Relaxed structures from a DFT study of interstitial H in amorphous In-Ga oxide (In:Ga = 2:1)

They can include metastable forms and reference structures, such as a clean host or a free molecule. Learned potentials proposed many of the starting structures, and made any amorphous part.

A periodic cell (Ga24HIn48O108, charge -1), relaxed in r2SCAN:
181
Lattice="13.1454 0 0 0 13.1454 0 0 0 13.1454" pbc="T T T"
Ga 10.797 2.591 0.131
Ga 4.884 2.671 0.072
In 7.67 0.548 0.167
O 11.866 5.998 0.321
O 4.704 6.605 0.414
O 3.206 11.791 0.371
O 9.61 8.137 0.534
In 11.814 12.64 0.524
O 9.491 12.521 0.581
O 11.435 10.523 0.731
O 2.365 8.652 0.822
O 9.143 2.037 0.926
O 7.067 5.37 0.865
O 1.516 5.646 0.943
O 0.648 0.897 1.022
O 4.094 1.108 0.999
In 9.333 10.453 1.025
O 6.442 2.396 1.073
In 7.641 7.539 1.09
O 7.315 9.764 1.088
O 3.874 3.919 1.294
In 13.002 4.487 1.452
In 8.01 3.704 1.823
O 1.059 10.819 1.793
In 2.409 13.066 1.824
O 11.461 3.004 1.945
In 10.828 6.854 1.876
In 5.849 11.265 1.85
Ga 12.65 9.792 1.96
O 12.823 7.938 2.054
In 5.273 5.691 2.228
O 7.221 13.1 2.162
O 4.62 9.588 2.398
O 9.316 5.374 2.539
In 9.325 0.519 2.556
O 11.479 13.123 2.604
In 5.528 1.213 2.761
Ga 2.867 3.783 2.819
In 2.576 9.606 2.779
In 12.907 1.614 2.859
O 6.674 7.241 2.865
O 1.088 3.383 2.959
O 9.403 11.225 3.025
O 4.2 12.493 3.045
O 12.17 5.54 3.198
O 6.403 4.273 3.422
O 10.013 8.064 3.362
O 8.852 2.6 3.54
O 3.732 5.223 3.648
O 1.456 0.464 3.738
Ga 0.295 6.904 3.691
O 12.002 10.143 3.652
O 3.831 2.443 3.797
In 10.493 3.998 3.757
O 1.897 7.965 3.888
O 6.324 11.133 3.949
Ga 11.001 11.699 3.983
H 6.877 4.876 4.074
In 5.745 8.819 4.069
In 8.597 6.903 4.391
O 1.618 10.712 4.535
O 11.969 2.565 4.575
Ga 4.636 11.614 4.645
O 9.401 0.131 4.695
O 1.305 5.684 4.786
Ga 10.936 8.919 4.755
In 8.22 10.956 4.769
In 7.546 1.455 4.928
Ga 0.806 12.275 4.934
O 4.754 7.257 5.028
O 7.672 8.802 4.955
In 5.013 3.77 5.063
Ga 2.984 6.566 5.08
O 12.464 7.773 5.141
O 4.226 9.929 5.186
O 12.156 12.559 5.226
In 0.337 3.926 5.276
In 2.948 1.296 5.358
O 9.84 5.254 5.373
O 7.172 5.771 5.392
O 10.235 10.566 5.482
In 1.047 9.086 5.723
In 10.989 1.091 5.918
O 4.151 12.756 5.989
O 6.755 3.105 6.095
O 9.886 7.94 6.12
O 1.765 2.832 6.304
O 4.093 5.248 6.35
Ga 5.752 6.42 6.449
O 1.577 13.074 6.443
In 11.31 6.457 6.533
O 2.444 7.744 6.545
O 4.354 2.355 6.617
O 9.569 2.521 6.682
O 7.458 10.808 6.698
In 8.267 4.411 6.774
O 12.336 4.723 6.811
O 7.306 0.624 6.945
O 12.638 9.935 7.003
In 4.013 9.084 7.094
In 8.242 8.921 7.181
O 5.962 8.104 7.306
O 12.276 1.867 7.381
In 10.95 11.118 7.429
Ga 3.052 12.057 7.418
O 2.131 10.399 7.47
Ga 5.983 2.126 7.704
In 3.154 3.939 7.692
O 10.245 13.07 7.689
O 6.549 5.373 7.849
In 6.402 12.065 7.884
In 0.953 1.342 8.008
Ga 8.851 1.293 7.969
O 4.567 11.055 8.078
In 11.24 3.496 8.18
O 9.55 4.795 8.411
Ga 0.631 10.033 8.494
O 9.512 10.135 8.544
O 11.22 6.964 8.589
O 7.573 2.55 8.693
O 2.539 0.048 8.828
O 5.428 0.731 8.895
O 8.203 7.615 8.858
O 4.806 3.325 8.996
O 2.103 5.363 8.971
O 2.065 2.746 9.09
Ga 9.531 6.438 9.239
O 3.903 8.481 9.16
O 0.644 8.362 9.253
O 10.034 1.997 9.432
Ga 5.946 4.691 9.44
In 6.144 7.824 9.41
O 12.855 11.266 9.464
O 7.617 12.253 9.628
In 2.371 7.244 9.735
O 12.416 3.964 9.869
In 3.688 1.618 10.037
Ga 1.091 4.194 9.996
Ga 12.246 7.604 9.974
O 6.359 9.777 10.041
O 0.073 0.999 10.098
Ga 8.942 11 10.07
In 4.256 10.363 10.177
In 11.21 0.533 10.259
O 5.217 6.22 10.277
Ga 6.332 0.26 10.517
In 1.321 12.435 10.479
In 8.53 2.972 10.608
O 7.301 4.591 10.681
O 11.014 8.707 10.847
O 2.266 10.609 10.755
O 10.467 11.849 10.758
O 4.822 12.256 10.851
O 13.097 6.368 11.05
O 9.831 6.386 11.055
O 7.729 1.166 11.37
In 11.981 10.437 11.387
O 2.444 0.743 11.613
O 1.816 3.677 11.613
In 11.507 5.011 11.577
O 5.057 1.437 11.709
O 8.752 9.964 11.665
O 2.613 6.986 11.806
Ga 9.401 8.094 11.751
O 9.939 3.663 12.01
O 4.779 4.12 12.045
In 6.235 5.705 12.114
O 7.365 7.648 12.12
O 4.624 9.38 12.146
In 6.656 9.881 12.137
In 0.675 1.88 12.163
O 0.112 11.918 12.241
O 0.194 9.119 12.345
O 11.514 1.091 12.361
Ga 4.286 12.957 12.532
In 3.01 5.028 12.72
O 12.544 3.448 12.79
In 1.744 10.436 12.845
Ga 3.747 8.036 12.954
In 0.583 7.244 13.058
O 6.115 12.059 13.053

A periodic cell (Ga24HIn48O108, charge -1), relaxed in HSE06:
181
Lattice="13.1454 0 0 0 13.1454 0 0 0 13.1454" pbc="T T T"
Ga 10.795 2.604 0.136
Ga 4.876 2.671 0.085
In 7.656 0.563 0.191
O 11.854 5.994 0.313
O 4.688 6.59 0.405
O 3.173 11.831 0.383
O 9.61 8.123 0.54
In 11.794 12.633 0.531
O 9.479 12.533 0.59
O 11.403 10.528 0.739
O 2.378 8.657 0.806
O 9.136 2.064 0.929
O 7.052 5.361 0.876
O 1.492 5.658 0.9
O 0.674 0.929 1.031
O 4.104 1.125 1.027
In 9.315 10.481 1.043
O 6.436 2.401 1.087
In 7.664 7.506 1.105
O 7.319 9.768 1.061
O 3.85 3.917 1.288
In 13 4.496 1.443
In 7.991 3.71 1.846
O 1.04 10.782 1.8
In 2.434 13.122 1.833
O 11.465 3.016 1.941
In 10.829 6.846 1.876
In 5.853 11.257 1.859
Ga 12.623 9.785 1.953
O 12.798 7.936 2.06
In 5.252 5.703 2.226
O 7.254 13.121 2.186
O 4.595 9.623 2.444
O 9.311 5.38 2.529
O 11.476 -0.001 2.585
In 9.331 0.559 2.551
In 5.548 1.204 2.775
In 12.915 1.63 2.85
Ga 2.866 3.781 2.823
O 6.643 7.258 2.839
In 2.551 9.592 2.761
O 1.086 3.394 2.93
O 9.386 11.219 3.037
O 4.216 12.509 3.053
O 12.162 5.547 3.182
O 6.377 4.301 3.437
O 10.005 8.047 3.362
O 8.848 2.632 3.544
O 3.708 5.241 3.621
O 11.97 10.16 3.639
O 1.46 0.471 3.737
In 10.496 4.011 3.744
Ga 0.277 6.908 3.693
O 3.821 2.454 3.818
O 1.879 7.966 3.877
O 6.324 11.132 3.943
Ga 10.979 11.728 3.982
H 6.85 4.905 4.082
In 5.721 8.807 4.08
In 8.605 6.904 4.405
O 1.611 10.711 4.541
O 11.986 2.59 4.564
Ga 4.632 11.606 4.639
O 9.451 0.173 4.665
Ga 10.931 8.929 4.732
O 1.286 5.686 4.785
In 8.204 10.905 4.753
In 7.546 1.452 4.922
Ga 0.813 12.284 4.935
O 4.745 7.233 5.006
O 7.651 8.785 4.953
In 5.027 3.739 5.069
Ga 2.971 6.569 5.054
O 12.456 7.789 5.142
O 4.261 9.932 5.225
O 12.162 12.572 5.205
In 0.342 3.929 5.307
In 2.951 1.299 5.373
O 9.843 5.263 5.36
O 7.181 5.776 5.389
O 10.22 10.568 5.47
In 1.041 9.093 5.717
In 11.013 1.111 5.907
O 4.129 12.744 5.981
O 6.775 3.097 6.102
O 9.883 7.948 6.105
O 1.786 2.847 6.303
O 4.106 5.217 6.331
Ga 5.74 6.402 6.433
O 1.576 13.089 6.448
In 11.3 6.464 6.521
O 2.441 7.761 6.518
O 4.375 2.34 6.621
O 9.598 2.534 6.694
O 7.47 10.795 6.694
In 8.274 4.415 6.759
O 12.318 4.736 6.804
O 7.316 0.615 6.943
O 12.641 9.977 7.004
In 3.996 9.09 7.112
In 8.261 8.923 7.178
O 5.919 8.079 7.292
O 12.3 1.891 7.367
In 10.928 11.127 7.391
Ga 3.061 12.059 7.429
O 2.137 10.406 7.48
O 10.247 13.072 7.628
Ga 6 2.108 7.711
In 3.18 3.923 7.691
O 6.552 5.359 7.84
In 6.419 12.053 7.883
In 0.95 1.329 8.028
Ga 8.873 1.293 7.95
O 4.578 11.061 8.097
In 11.241 3.496 8.174
O 9.561 4.811 8.382
Ga 0.632 10.039 8.489
O 9.526 10.143 8.532
O 11.211 6.99 8.565
O 7.59 2.522 8.7
O 2.533 0.04 8.838
O 8.192 7.606 8.818
O 5.438 0.719 8.908
O 4.818 3.313 8.996
O 2.119 5.353 8.966
O 2.082 2.733 9.08
Ga 9.532 6.447 9.218
O 0.642 8.364 9.243
O 3.879 8.478 9.168
O 10.043 1.969 9.437
Ga 5.971 4.671 9.435
In 6.13 7.798 9.364
O 12.907 11.254 9.51
O 7.611 12.215 9.632
In 2.353 7.237 9.724
O 12.425 3.984 9.848
In 3.696 1.6 10.044
Ga 1.104 4.174 9.975
Ga 12.237 7.61 9.954
O 6.338 9.72 10.049
O 0.063 0.993 10.109
Ga 8.961 10.992 10.068
In 4.266 10.355 10.2
In 11.214 0.548 10.321
O 5.262 6.206 10.275
Ga 6.336 0.232 10.523
In 1.332 12.44 10.509
In 8.53 2.932 10.613
O 7.295 4.54 10.702
O 10.484 11.847 10.748
O 11.036 8.721 10.848
O 2.296 10.632 10.808
O 4.846 12.238 10.88
O 9.849 6.4 11.028
O 13.071 6.388 11.046
O 7.716 1.143 11.387
In 12.007 10.444 11.38
O 2.423 0.771 11.6
O 1.802 3.69 11.606
In 11.517 5.004 11.569
O 8.75 9.93 11.636
O 5.037 1.43 11.723
O 2.613 6.977 11.783
Ga 9.446 8.091 11.765
O 9.962 3.645 11.975
O 4.768 4.119 12.06
In 6.234 5.676 12.12
In 6.68 9.745 12.122
In 0.689 1.891 12.178
O 7.376 7.607 12.153
O 4.641 9.371 12.169
O 0.098 11.924 12.265
O 11.509 1.091 12.393
O 0.187 9.133 12.382
Ga 4.331 12.942 12.57
In 3.001 5.025 12.716
O 12.545 3.447 12.789
Ga 3.739 8.019 12.933
In 1.738 10.448 12.871
In 0.564 7.246 13.034
O 6.081 12.126 13.122
